Relaxed point defects in Ba3TiO5 (P4/ncc)

Each is one defect in a periodic cell, named by the atoms that it adds and removes. Nearby atoms may have rearranged, and its site needn't be the most stable one. Unless it was free, the lattice is the bulk crystal's, which may come from another functional.

O in place of one Ba atom (Ba23O41Ti8, charge -4), loosely relaxed in r2SCAN:
72
Lattice="7.3529 7.3529 0 -7.3529 7.3529 0 0 0 11.9108" pbc="T T T"
Ti 5.482 9.217 0.034
Ti 1.777 12.796 0.008
O -3.075 8.384 0.835
O 2.537 4.172 0.928
O -0.851 10.362 0.884
O 0.694 13.98 0.858
O 1.074 6.655 0.963
O 4.191 8.384 1.004
O -0.636 2.483 1.211
O 2.493 11.614 1.171
O -1.814 5.301 2.396
O 5.353 5.591 2.614
Ba -3.258 10.607 2.777
Ba 0.443 4.284 2.886
Ba -3.164 3.208 2.963
Ba 2.982 6.966 2.963
Ba 6.991 7.693 3.033
Ba -3.45 7.11 3.209
Ba 0.22 11.016 3.206
O -5.445 9.084 3.295
O 2.026 9.282 3.432
O -1.674 8.998 3.902
O -0.908 2.992 4.813
O 2.972 4.543 4.789
O 4.642 8.086 4.83
O -4.037 4.854 4.883
O 0.801 6.344 4.856
O 0.661 13.52 4.95
O -3.155 7.76 5.703
O -0.664 10.661 5.652
Ti -1.788 9.131 5.778
Ti -1.789 1.854 5.927
Ti 1.881 5.424 5.931
Ba 5.445 5.533 5.925
Ba -5.427 9.134 5.933
Ti -5.375 5.423 5.988
Ba -1.661 5.57 6.026
Ba 1.799 9.013 5.959
O -0.638 0.931 6.991
O -0.677 8.176 6.98
O -2.943 10.117 7.002
O 0.929 4.352 7.062
O 2.809 6.536 7.057
O 4.509 10.053 7.144
O 1.474 11.407 7.058
O -4.892 6.515 7.373
O -1.819 5.553 8.641
Ba -0.479 10.516 8.595
O -1.754 12.875 8.566
Ba -3.166 7.895 8.679
Ba 3.183 4.14 8.824
Ba -0.533 3.145 8.929
Ba 0.547 6.849 8.874
Ba 4.206 7.84 8.902
Ba -4.148 4.199 9
Ba 0.494 14.198 8.993
O 1.798 1.853 9.228
O 1.931 9.083 9.272
O -2.685 10.34 10.554
O 0.618 4.739 10.656
O 3.111 6.23 10.693
O -0.848 8.15 10.719
O 6.28 8.118 10.723
O 0.798 11.896 10.659
O -2.575 3.17 10.9
O -4.39 6.363 10.866
Ti 1.854 5.468 11.776
Ba -1.813 5.74 11.824
Ti -1.853 9.277 11.752
Ba -5.534 9.035 11.884
Ba 1.657 9.218 11.884
Ba -1.753 12.836 11.887

O in place of one Ti atom (Ba24O41Ti7, charge +2, atomic moments summing to 1.7 μB), loosely relaxed in r2SCAN:
72
Lattice="7.3529 7.3529 0 -7.3529 7.3529 0 0 0 11.9108" pbc="T T T"
Ti 1.824 12.867 0.022
Ba 1.742 9.251 0.065
O -2.681 8.069 0.848
O -0.747 2.733 1.095
O 2.783 4.41 1.108
O 0.953 6.641 1.072
O 4.326 8.326 1.136
O 2.78 11.763 1.116
O -6.344 6.667 1.164
O -0.732 10.246 1.387
O -1.833 5.494 2.747
O 5.525 5.546 2.803
Ba -0.502 0.525 2.944
Ba -0.511 7.887 2.878
Ba 0.54 4.201 2.957
Ba -4.17 6.804 2.972
Ba 3.146 6.846 2.97
Ba -3.104 10.531 2.955
Ba 4.2 10.492 2.994
O -5.433 9.185 3.093
Ba 0.552 11.586 3.065
O 1.836 9.214 3.229
O -0.874 2.915 4.833
O -4.393 4.653 4.826
O 0.721 6.462 4.792
O -2.7 8.086 4.761
O 4.597 8.089 4.836
O 2.935 4.61 4.851
O -0.929 10.351 4.92
O 0.774 13.858 4.865
Ba 1.824 1.829 5.948
Ba 5.518 5.542 5.939
Ti 1.805 5.552 5.931
Ti -1.841 1.843 5.955
Ti -5.49 5.549 5.979
Ba -1.828 5.541 5.952
Ti -1.855 9.177 5.96
Ba 1.806 9.202 5.975
O -3.036 10.025 7.049
O -0.767 0.909 7.091
O 0.845 4.477 7.052
O -4.553 6.648 7.08
O 2.682 6.675 7.075
O -0.77 8.252 7.109
O 4.402 10.142 7.056
O 0.938 11.791 7.095
O -1.859 12.838 8.671
Ba 3.102 4.229 8.834
O -1.828 5.532 8.812
Ba -0.536 3.165 8.917
Ba 3.123 11.546 8.949
Ba 0.527 6.847 8.953
Ba -3.2 7.905 9.019
Ba 4.191 7.871 8.958
Ba -0.587 10.503 8.986
Ba 0.492 14.16 8.954
O 1.754 1.839 9.106
O 1.767 9.183 9.226
O -2.965 10.286 10.548
O -2.726 2.902 10.748
O 2.957 6.37 10.732
O 0.726 4.567 10.805
O -4.454 6.395 10.761
O 6.385 7.978 10.83
O 0.677 11.923 10.869
O -1.071 8.086 11.017
Ba -1.845 5.389 11.896
Ti 1.858 5.505 11.886
O -1.874 8.882 11.906
Ti 5.49 9.137 11.908
Ba -5.463 9.234 11.879
Ba -1.878 12.654 11.898

O in place of one Ti atom (Ba24O41Ti7, charge -2), loosely relaxed in r2SCAN:
72
Lattice="7.3529 7.3529 0 -7.3529 7.3529 0 0 0 11.9108" pbc="T T T"
Ti 1.836 12.868 0.042
O -2.065 9.527 0.715
O -0.548 2.605 1.041
O 2.784 4.43 1.098
O 0.91 6.564 1.138
O -6.264 6.731 1.145
O 4.387 8.408 1.165
O 2.585 11.689 1.184
O -2.659 8.289 1.364
O -0.84 9.934 1.4
O -1.807 12.882 2.622
O -1.863 5.469 2.656
Ba -0.488 0.514 2.894
Ba 0.503 4.148 2.915
Ba 3.185 6.865 2.92
Ba 4.152 10.516 2.915
Ba -4.169 6.833 3.011
Ba -0.51 7.805 3.039
Ba -3.143 10.521 3.007
Ba 0.491 11.548 3.03
O -5.461 9.189 3.322
O 1.795 9.184 3.344
O -0.946 2.943 4.791
O 3.002 4.694 4.771
O 0.635 6.326 4.842
O 4.628 8.052 4.815
O -4.403 4.613 4.863
O -2.682 8.008 4.854
O -0.999 10.377 4.868
O 0.727 13.771 4.852
Ti 1.837 5.498 5.903
Ti 5.518 9.185 5.918
Ti -5.516 5.519 5.989
Ba -1.862 5.47 5.991
Ba 5.526 5.547 5.984
Ba -5.529 9.13 5.972
Ti -1.851 9.194 5.958
Ba 1.845 9.238 6.001
O -0.727 0.917 7.038
O 0.952 4.306 6.96
O 2.74 6.671 6.967
O -3.051 10.031 7.023
O 4.409 10.114 7.028
O -4.6 6.633 7.092
O -0.675 8.363 7.055
O 0.925 11.757 7.093
O -1.815 5.491 8.591
O 5.49 5.547 8.578
Ba 3.126 4.254 8.822
Ba 0.529 6.792 8.82
Ba -0.514 3.149 8.928
Ba 4.18 7.888 8.919
Ba -4.152 4.214 8.974
Ba 0.481 14.156 8.97
Ba -3.067 7.975 9.092
O 1.908 9.249 9.139
Ba -0.632 10.438 9.072
O 1.743 1.768 9.178
O -2.97 10.41 10.459
O -0.663 7.955 10.575
O -2.613 3.026 10.768
O 0.781 4.58 10.76
O 2.93 6.491 10.815
O 6.253 7.942 10.76
O -4.325 6.372 10.856
O 0.637 11.986 10.878
Ba -1.678 5.848 11.84
Ba 1.472 9.05 11.765
Ba -5.186 9.308 11.776
Ba -1.998 12.593 11.819
Ti -1.813 1.829 11.889
Ti 1.844 5.514 11.888

O in place of one Ti atom (Ba24O41Ti7, charge +1, atomic moments summing to 0.8 μB), loosely relaxed in r2SCAN:
72
Lattice="7.3529 7.3529 0 -7.3529 7.3529 0 0 0 11.9108" pbc="T T T"
Ba -1.875 12.651 0.011
Ti 1.822 12.864 0.025
Ba 1.756 9.263 0.054
O -2.676 8.094 0.834
O -0.731 2.714 1.089
O 2.766 4.409 1.115
O 0.971 6.67 1.065
O 4.318 8.337 1.132
O 2.77 11.743 1.109
O -6.33 6.665 1.17
O -0.757 10.282 1.391
O -1.831 5.495 2.692
O 5.519 5.54 2.768
Ba -0.497 0.508 2.945
Ba -0.514 7.897 2.873
Ba 0.52 4.195 2.958
Ba -4.144 6.806 2.974
Ba 3.149 6.857 2.976
Ba -3.117 10.528 2.965
Ba 4.209 10.49 2.994
O -5.441 9.176 3.148
Ba 0.568 11.573 3.072
O 1.837 9.214 3.265
O -0.887 2.928 4.838
O -4.369 4.671 4.831
O 0.704 6.444 4.791
O -2.687 8.073 4.772
O 4.607 8.076 4.84
O 2.944 4.624 4.857
O -0.937 10.359 4.919
O 0.762 13.841 4.87
Ba 1.824 1.832 5.943
Ba 5.521 5.545 5.943
Ti 1.8 5.551 5.932
Ba 1.805 9.203 5.949
Ti -1.844 1.843 5.955
Ti -5.487 5.548 5.979
Ba -1.824 5.547 5.974
Ti -1.853 9.179 5.959
O 0.856 4.461 7.05
O -3.038 10.024 7.043
O -0.752 0.924 7.082
O -4.57 6.66 7.08
O 2.659 6.691 7.071
O -0.753 8.273 7.104
O 4.391 10.129 7.057
O 0.959 11.772 7.09
O 5.49 5.493 8.619
Ba 3.112 4.226 8.834
O -1.832 5.535 8.753
Ba -0.527 3.155 8.918
Ba 0.514 6.851 8.953
Ba -3.201 7.902 9.017
Ba 4.181 7.858 8.957
Ba -0.58 10.519 8.976
Ba 3.123 11.526 8.95
Ba 0.474 14.153 8.951
O 1.753 1.825 9.144
O 1.76 9.177 9.276
O -2.957 10.293 10.555
O -2.714 2.903 10.747
O 2.968 6.352 10.738
O 0.715 4.581 10.81
O -4.44 6.381 10.776
O 6.371 7.961 10.838
O 0.668 11.94 10.862
O -1.09 8.08 11.019
Ba -1.846 5.39 11.902
Ti 1.854 5.509 11.889
O -1.867 8.887 11.897
Ti 5.491 9.135 11.907
Ba -5.46 9.234 11.866

O in place of one Ti atom (Ba24O41Ti7, charge -1, atomic moments summing to 0.9 μB), loosely relaxed in r2SCAN:
72
Lattice="7.3529 7.3529 0 -7.3529 7.3529 0 0 0 11.9108" pbc="T T T"
Ti 1.83 12.857 0.042
O -2.106 9.584 0.758
O -0.564 2.592 1.059
O 2.757 4.392 1.074
O 0.916 6.619 1.079
O 4.345 8.404 1.124
O -6.28 6.715 1.15
O 2.569 11.642 1.155
O -2.648 8.32 1.338
O -0.846 9.923 1.373
O -1.87 5.478 2.589
O -1.811 12.893 2.595
Ba -0.495 0.514 2.923
Ba 0.498 4.15 2.916
Ba 3.182 6.862 2.925
Ba 4.159 10.516 2.913
Ba -4.169 6.835 3.011
Ba -0.501 7.801 3.039
Ba -3.157 10.533 3.024
Ba 0.491 11.552 3.032
O -5.471 9.187 3.299
O 1.797 9.182 3.322
O -0.935 2.946 4.804
O -4.387 4.626 4.839
O 3.021 4.707 4.804
O 0.638 6.296 4.843
O -2.687 8.014 4.847
O 4.614 8.058 4.825
O 0.72 13.766 4.845
O -0.998 10.375 4.866
Ti 1.842 5.496 5.928
Ti 5.517 9.186 5.927
Ti -5.51 5.515 5.97
Ba -1.857 5.483 5.991
Ba 5.525 5.538 5.989
Ba -5.523 9.138 5.962
Ti -1.844 9.188 5.954
Ba 1.85 9.228 5.98
O -0.726 0.917 7.045
O 1.002 4.303 7.019
O 2.705 6.669 7.023
O -0.659 8.341 7.033
O -3.035 10.026 7.033
O 4.407 10.115 7.035
O -4.612 6.637 7.078
O 0.947 11.743 7.075
O -1.8 5.499 8.593
O 5.475 5.516 8.594
Ba -0.511 3.147 8.93
Ba 3.129 4.205 8.853
Ba 0.536 6.829 8.863
Ba 4.19 7.88 8.922
Ba -4.155 4.209 8.972
Ba -3.111 7.919 9.03
Ba -0.54 10.446 9.015
Ba 0.488 14.166 8.96
O 1.757 1.79 9.241
O 1.925 9.232 9.201
O -2.842 10.286 10.439
O -0.815 8.097 10.487
O -2.602 3.042 10.778
O 0.739 4.623 10.752
O 2.969 6.426 10.791
O 6.27 7.944 10.781
O -4.329 6.37 10.874
O 0.632 12.007 10.868
Ba -1.721 5.806 11.84
Ba 1.57 9.133 11.816
Ba -5.317 9.219 11.846
Ti -1.823 1.832 11.891
Ti 1.844 5.511 11.878
Ba -1.935 12.706 11.861

O in place of one Ti atom (Ba24O41Ti7, charge -3, atomic moments summing to 0.9 μB), loosely relaxed in r2SCAN:
72
Lattice="7.3529 7.3529 0 -7.3529 7.3529 0 0 0 11.9108" pbc="T T T"
Ba -1.782 6.043 0.009
Ti 1.846 12.85 0.039
O -1.538 10.033 0.573
O 2.772 4.453 1.089
O 0.883 6.593 1.123
O 4.198 8.362 1.055
O 2.705 11.702 1.137
O -0.807 2.626 1.181
O -6.308 6.634 1.182
O -2.913 8.131 1.384
O -0.475 10.055 1.466
O -1.803 12.879 2.61
O -1.828 5.446 2.844
Ba -0.487 0.497 2.905
Ba 0.513 4.138 2.904
Ba 3.159 6.844 2.941
Ba -3.061 10.462 2.867
Ba 4.184 10.494 2.922
Ba -4.187 6.842 3.033
Ba -0.564 7.856 2.987
Ba 0.598 11.623 3.108
O -5.501 9.198 3.318
O 1.829 9.187 3.384
O -0.912 2.914 4.829
O 3 4.634 4.762
O 0.697 6.364 4.789
O 4.673 8.014 4.794
O -4.44 4.575 4.914
O -2.695 8.031 4.874
O -0.975 10.377 4.859
O 0.695 13.799 4.918
Ba -1.84 5.457 5.904
Ti 1.852 5.492 5.873
Ti 5.52 9.155 5.927
Ba -5.531 9.162 5.956
Ti -1.843 9.212 5.954
Ba 1.817 9.237 6.007
Ba -1.84 12.864 6.022
Ti 1.819 12.877 6.023
O 0.925 4.335 6.938
O 2.772 6.651 6.939
O -3.024 10.07 7.026
O 4.373 10.073 7.002
O -0.755 0.906 7.085
O -4.609 6.641 7.104
O -0.683 8.355 7.052
O 0.887 11.783 7.131
O -1.841 5.463 8.53
O 5.472 5.538 8.63
Ba 3.094 4.242 8.827
Ba 0.52 6.766 8.812
Ba 4.183 7.878 8.917
Ba -0.515 3.145 8.957
Ba -4.174 4.207 8.951
Ba -3.076 7.932 8.997
Ba 0.485 14.165 9.001
O 1.745 1.768 9.126
O 1.895 9.223 9.096
Ba -0.658 10.397 9.173
O -3.029 10.361 10.448
O -0.71 7.924 10.51
O -2.686 2.907 10.677
O 0.718 4.569 10.79
O -4.388 6.401 10.803
O 2.864 6.463 10.758
O 6.255 7.903 10.841
O 0.67 11.956 10.872
Ba 1.569 9.067 11.756
Ba -4.927 9.231 11.815
Ba -2.005 12.665 11.812
Ti 1.8 5.514 11.879
Ti 5.443 9.15 11.895

Ba in place of one O atom (Ba25O39Ti8, charge +2, atomic moments summing to 1 μB), relaxed in r2SCAN:
72
Lattice="7.3529 7.3529 0 -7.3529 7.3529 0 0 0 11.9108" pbc="T T T"
O -0.872 2.847 1.01
O 2.74 4.445 1.01
O -6.49 6.509 1.013
O -2.875 8.26 1.015
O 0.941 6.695 1.15
O 4.306 8.294 1.136
O 2.79 11.717 1.147
O -0.67 10.102 1.15
O 5.403 5.458 2.658
O -1.833 5.575 2.706
Ba 6.484 7.597 2.665
Ba 0.361 4.453 2.781
Ba -4.027 6.624 2.789
Ba -3.033 10.6 2.813
Ba 3.041 6.84 3.045
Ba -0.497 7.967 3.021
Ba 4.194 10.457 3.035
Ba 0.59 11.536 3.01
O 1.867 9.19 3.313
Ba 1.512 1.64 4.241
O -0.816 2.834 4.618
O 0.673 13.819 4.583
O 2.625 4.175 4.714
O -3.086 8.388 4.748
O 0.757 6.366 4.838
O -0.912 10.276 4.82
O -4.377 4.762 4.879
O 4.674 8.042 4.871
Ti -1.682 1.824 5.893
Ti 1.807 5.317 5.904
Ti -5.513 5.766 5.894
Ti -1.934 9.235 5.904
Ba 1.839 9.21 5.965
Ba -1.75 12.879 6.036
Ba -1.866 5.51 6.056
O 2.931 6.34 6.919
O -0.906 8.106 6.9
O -2.747 2.851 6.956
O 0.808 12.037 6.969
O -0.6 0.924 7.068
Ba -5.179 9.263 7.082
O 0.835 4.416 7.159
O -4.517 6.619 7.238
O -2.753 10.276 7.176
O -1.818 5.498 8.804
O 5.551 5.567 8.837
Ba 0.577 6.813 8.811
Ba 4.215 7.924 8.8
O 1.85 9.168 8.76
Ba -0.492 10.487 8.823
Ba 3.113 11.571 8.788
Ba -0.599 3.199 9.031
Ba 0.502 14.119 9.04
Ba 3.276 4.371 9.079
Ba -2.985 7.758 9.108
O 1.851 1.862 9.414
O 2.911 6.567 10.734
O -0.754 8.136 10.747
O 4.435 10.225 10.703
O 0.825 11.789 10.733
O 0.698 4.726 10.791
O -4.363 6.33 10.804
O 6.344 8.073 10.821
O -2.606 10.344 10.785
Ba -1.832 5.484 11.826
Ba 1.843 9.189 11.786
Ba -1.815 12.825 11.774
Ba 1.824 1.862 11.897
Ti 1.835 5.627 11.878
Ti -1.718 9.198 11.882
Ti 5.381 9.199 11.87
Ti 1.862 12.754 11.879

Ba in place of one O atom (Ba25O39Ti8, charge +4), relaxed in r2SCAN:
72
Lattice="7.3529 7.3529 0 -7.3529 7.3529 0 0 0 11.9108" pbc="T T T"
Ti -1.648 1.792 0.054
Ti 1.792 5.324 0.055
Ti -5.466 5.703 0.054
Ti -2.026 9.237 0.054
O -4.493 4.568 1.089
O 0.817 6.457 1.09
O 4.569 8.171 1.089
O -0.891 10.211 1.089
O -0.439 2.509 1.279
O 2.512 4.118 1.281
O -6.184 6.91 1.28
O -3.233 8.519 1.279
Ba -5.513 9.19 2.426
O -1.837 12.867 2.749
O -1.837 5.513 2.75
Ba 3.036 6.835 2.89
Ba -0.516 7.993 2.891
O 1.839 9.19 2.852
Ba 4.194 10.387 2.891
Ba 0.643 11.546 2.889
Ba 0.273 4.523 3.119
Ba -3.947 6.504 3.117
Ba 6.506 7.624 3.116
Ba -2.826 10.756 3.118
O -0.633 2.62 4.77
O 2.629 4.315 4.772
O 0.896 6.636 4.798
O -6.298 6.721 4.772
O 4.393 8.246 4.799
O -3.038 8.403 4.771
O -0.714 10.134 4.8
O 2.781 11.746 4.798
Ti -5.499 5.514 5.917
Ti 1.824 5.517 5.918
Ti -1.835 9.205 5.917
Ba 1.84 9.191 5.863
Ti 5.515 9.175 5.917
Ba -1.837 5.515 6.219
Ba 5.514 5.515 6.218
Ba -5.513 9.191 6.172
O -2.76 2.94 7.03
O 0.714 4.628 7.044
O -4.388 6.398 7.047
O 2.939 6.44 7.034
O -0.912 8.089 7.033
O 6.398 8.065 7.047
O -2.722 10.315 7.046
O 0.735 11.945 7.03
O -5.513 9.19 8.713
Ba -0.621 3.164 8.858
Ba 3.168 4.3 8.859
O -1.836 5.514 8.892
O 5.515 5.514 8.892
Ba -3.052 7.863 8.859
Ba 0.511 14.083 8.858
Ba 0.525 6.834 8.99
Ba 4.195 7.875 8.99
Ba -0.516 10.506 8.989
Ba 3.155 11.547 8.989
O 1.839 9.191 9.176
O 0.776 4.455 10.734
O -4.448 6.571 10.734
O 6.573 8.127 10.734
O -2.895 10.253 10.733
O -2.609 2.954 10.94
O 2.954 6.287 10.94
O -1.064 8.074 10.94
O 0.725 12.095 10.938
Ba -5.514 9.19 11.174
Ba -1.836 5.513 11.763
Ba -1.837 12.867 11.761
Ba 1.841 9.191 11.899

Ba in place of one O atom (Ba25O39Ti8, charge -2), loosely relaxed in r2SCAN:
72
Lattice="7.3529 7.3529 0 -7.3529 7.3529 0 0 0 11.9108" pbc="T T T"
Ba 1.82 9.161 0.004
O 4.312 8.317 0.891
O -6.433 6.591 1.018
O -0.668 10.073 1.023
O 2.775 11.717 1.032
O -0.864 2.87 1.079
O 2.608 4.233 1.128
O 0.844 6.49 1.075
O -2.969 8.35 1.118
O 5.372 5.39 2.38
Ba 6.38 7.623 2.466
O -1.846 5.562 2.647
Ba -3.172 3.193 2.943
Ba 3.048 6.78 2.868
Ba -0.528 7.877 2.922
Ba -3.071 10.524 2.942
Ba 0.558 11.547 2.864
Ba 0.404 4.244 2.999
Ba -4.193 6.829 2.956
O 1.834 9.161 3.012
O 4.335 8.271 4.639
O 0.462 13.491 4.622
O 0.905 6.429 4.728
O -0.684 10.236 4.746
Ba 0.511 1.288 4.804
O -4.473 4.685 4.757
O -2.59 8.15 4.785
O 3.196 4.635 4.915
O -1.308 3.26 5.071
Ba 1.82 9.196 5.76
Ti 1.972 5.534 5.925
Ti -5.533 5.688 5.899
Ti -1.588 9.212 5.946
Ti 5.198 9.22 5.934
Ba -1.947 5.655 5.997
Ba -1.742 12.869 6.122
Ba -4.565 9.313 6.447
O -0.559 8.152 7.004
O 1.105 4.447 7.095
O -4.31 6.471 7.147
O 2.819 6.686 7.05
O 6.179 8.184 7.128
O 4.057 10.001 7.118
O 0.828 12.041 7.121
O -2.362 10.366 7.205
Ba -0.465 3.139 8.744
O -1.719 5.474 8.686
Ba -6.799 6.95 8.821
Ba -4.235 4.264 8.874
O 5.541 5.593 8.907
Ba 0.614 6.791 8.924
Ba -0.398 10.502 8.945
Ba 3.257 4.262 8.967
Ba -2.986 7.791 9.019
Ba 4.161 7.94 8.971
O -5.357 9.192 9.087
O 1.808 9.157 9.285
O -2.702 3.041 10.629
O 0.767 4.471 10.72
O -2.673 10.299 10.741
O 0.801 12.017 10.691
O -0.801 0.863 10.776
O 2.949 6.323 10.824
O -4.298 6.46 10.8
O -0.904 7.995 10.829
Ba -1.767 12.815 11.615
Ba 1.789 1.812 11.846
Ti -1.862 1.942 11.788
Ti -5.449 5.522 11.848
Ti 1.807 5.389 11.896
Ba -1.8 5.472 11.868
Ti -1.822 9.168 11.883

Ba in place of one O atom (Ba25O39Ti8, charge -4), loosely relaxed in r2SCAN:
72
Lattice="7.3529 7.3529 0 -7.3529 7.3529 0 0 0 11.9108" pbc="T T T"
Ti -1.652 1.844 0.003
Ti 1.854 5.343 0.029
Ba -1.924 5.561 0.081
Ba 5.452 5.717 0.116
Ti 1.702 12.991 0.074
Ba 0.281 10.152 0.46
O 0.836 6.432 1.086
O -0.714 2.862 1.233
O 2.685 4.192 1.162
O -4.485 4.769 1.19
O -6.496 6.85 1.164
O -3.104 8.302 1.273
O 4.79 8.223 1.355
O -1.852 5.557 2.771
Ba -3.176 3.198 2.87
Ba -0.603 7.879 2.882
O 1.798 9.217 2.931
Ba 0.522 4.241 3.016
Ba 3.121 6.811 3.011
Ba -4.263 6.866 3.04
Ba 0.481 11.78 3.048
Ba -0.543 0.623 3.119
O 5.441 5.591 3.054
Ba -3.201 10.455 3.059
O 1.773 1.854 3.466
O -1.061 3.085 4.844
O -4.388 4.556 4.835
O 0.721 6.534 4.804
O 4.435 8.234 4.842
O 2.892 4.624 4.92
O -2.686 8.028 4.865
O -0.817 10.24 4.879
O 0.659 13.707 4.961
Ba 1.823 9.195 5.839
Ti -1.934 1.934 5.95
Ba 5.461 5.479 5.859
Ba -1.872 5.522 6.007
Ti 1.767 5.592 5.969
Ti -1.769 9.145 5.967
Ti 1.85 12.778 5.978
Ba 1.842 1.895 6.063
O -0.756 0.998 6.972
O -4.599 6.599 7.017
O -2.906 10.098 7.017
O 0.807 4.492 7.053
O 2.677 6.702 7.068
O -0.681 8.224 7.091
O 4.34 10.153 7.117
O 1.056 11.617 7.121
O 5.55 5.563 8.443
O -1.909 5.471 8.679
Ba 4.297 7.797 8.809
O 1.835 1.861 8.921
Ba -0.561 3.163 8.922
Ba 3.202 4.158 8.94
Ba -3.175 7.812 8.868
Ba -0.517 10.509 8.925
Ba 0.542 14.162 8.859
Ba 0.497 6.805 9.038
Ba 3.08 11.48 9.112
O 1.882 9.079 9.259
O 2.892 6.2 10.573
O 0.655 12.116 10.63
O -0.673 0.904 10.698
O 0.753 4.489 10.707
O -4.603 6.469 10.657
O -1.202 8.056 10.734
O -2.437 10.769 10.777
O -2.689 2.977 10.926
Ti -2.335 9.173 11.715
Ba 1.748 1.773 11.808
Ba 2.662 8.444 11.779

Ba in place of one O atom (Ba25O39Ti8, charge +3, atomic moments summing to 0.4 μB), relaxed in r2SCAN:
72
Lattice="7.3529 7.3529 0 -7.3529 7.3529 0 0 0 11.9108" pbc="T T T"
O -0.859 2.822 1.013
O 2.754 4.485 1.024
O -2.869 8.278 1.048
O -6.471 6.507 1.054
O 4.327 8.278 1.149
O -0.664 10.116 1.148
O 2.794 11.711 1.146
O 0.93 6.703 1.152
O -1.805 5.535 2.723
O 5.455 5.477 2.715
Ba -3.969 6.579 2.739
Ba 6.502 7.634 2.697
Ba 0.371 4.427 2.755
Ba -2.991 10.647 2.781
Ba 3.045 6.85 3.038
Ba -0.496 7.975 3.026
Ba 4.203 10.429 3.044
Ba 0.599 11.543 3.027
O 1.858 9.202 3.3
Ba -5.671 9.012 4.097
O -0.654 2.72 4.647
O -6.48 6.598 4.636
O -3.16 8.369 4.739
O 2.608 4.128 4.76
O 0.78 6.375 4.814
O -0.992 10.279 4.828
O -4.339 4.71 4.878
O 4.692 8.035 4.871
Ti -1.65 1.795 5.9
Ti 1.795 5.328 5.903
Ti -5.483 5.684 5.904
Ti -2.006 9.224 5.905
Ba 1.839 9.19 5.965
Ba -1.834 5.498 6.054
Ba -1.793 12.862 6.055
O -2.705 2.868 6.931
O 2.934 6.332 6.914
O -0.958 8.097 6.88
O 0.827 11.944 6.921
O -0.634 0.896 7.122
Ba 1.98 2.017 7.075
O -4.601 6.703 7.143
O 0.78 4.471 7.161
O -2.845 10.217 7.198
O 1.847 9.172 8.748
O -1.865 5.51 8.805
Ba 0.556 6.827 8.822
Ba 4.214 7.924 8.802
Ba -0.505 10.471 8.826
Ba 3.105 11.554 8.802
O -1.8 12.894 8.811
Ba 0.493 14.111 9.044
Ba -0.645 3.219 9.065
Ba 3.274 4.377 9.107
Ba -3.026 7.796 9.073
O 1.844 1.869 9.393
O 2.907 6.583 10.734
O -0.787 8.132 10.739
O 4.433 10.222 10.706
O 0.817 11.802 10.732
O 0.697 4.734 10.794
O -4.379 6.349 10.814
O 6.344 8.066 10.82
O -2.62 10.349 10.802
Ba -1.826 5.5 11.794
Ba 1.84 9.194 11.797
Ba -1.803 12.841 11.792
Ba 1.829 1.864 11.876
Ti 1.834 5.645 11.879
Ti -1.721 9.203 11.888
Ti 5.383 9.191 11.872
Ti 1.856 12.757 11.886

Ba in place of one O atom (Ba25O39Ti8, charge +1, atomic moments summing to 0.6 μB), loosely relaxed in r2SCAN:
72
Lattice="7.3529 7.3529 0 -7.3529 7.3529 0 0 0 11.9108" pbc="T T T"
Ba 1.801 1.887 0.025
O -0.903 2.886 0.97
O 2.764 4.446 0.989
O -2.879 8.259 0.996
O 0.809 13.834 0.956
O 0.947 6.688 1.149
O 4.29 8.307 1.134
O -0.669 10.098 1.145
O 2.77 11.709 1.153
O 5.401 5.459 2.647
Ba 6.503 7.647 2.64
O -1.832 5.57 2.683
Ba 0.398 4.439 2.805
Ba -4.049 6.625 2.771
Ba -3.057 10.579 2.826
Ba 3.058 6.832 3.039
Ba -0.499 7.947 3.014
Ba 4.187 10.477 3.037
Ba 0.573 11.535 3.007
O 1.868 9.182 3.313
Ba 1.454 1.555 4.34
O 0.641 13.767 4.527
O -0.849 2.847 4.617
O 2.65 4.205 4.717
O -3.03 8.335 4.753
O -0.876 10.26 4.833
O -4.367 4.806 4.866
O 0.755 6.373 4.858
O 4.645 8.052 4.875
Ti -1.706 1.832 5.891
Ti 1.814 5.318 5.913
Ti -5.512 5.817 5.896
Ti -1.913 9.231 5.908
Ba 1.839 9.192 5.95
Ba -1.737 12.886 6.02
Ba -1.901 5.535 6.051
O 2.929 6.345 6.938
O -0.89 8.116 6.924
O -2.771 2.859 6.956
O 0.782 12.119 7.006
O -0.641 0.921 7.072
Ba -5.115 9.254 7.115
O 0.862 4.394 7.169
O -2.716 10.301 7.167
O -4.437 6.593 7.267
O 1.841 9.17 8.74
O -1.795 5.494 8.814
Ba 0.586 6.807 8.809
Ba 4.215 7.925 8.796
Ba -0.491 10.498 8.811
Ba 3.109 11.58 8.776
O 5.547 5.579 8.851
Ba -0.591 3.192 9.023
Ba 0.503 14.136 9.041
Ba 3.29 4.372 9.089
Ba -2.975 7.738 9.143
O 1.831 1.854 9.44
O 2.897 6.585 10.725
O 4.404 10.226 10.69
O 0.839 11.762 10.715
O 0.709 4.718 10.787
O -4.353 6.306 10.804
O -0.73 8.134 10.755
O 6.318 8.081 10.808
O -2.584 10.344 10.767
Ba -1.823 5.462 11.842
Ba 1.835 9.184 11.782
Ba -1.808 12.822 11.785
Ti 1.84 5.627 11.873
Ti -1.712 9.197 11.877
Ti 5.359 9.208 11.858
Ti 1.857 12.738 11.866
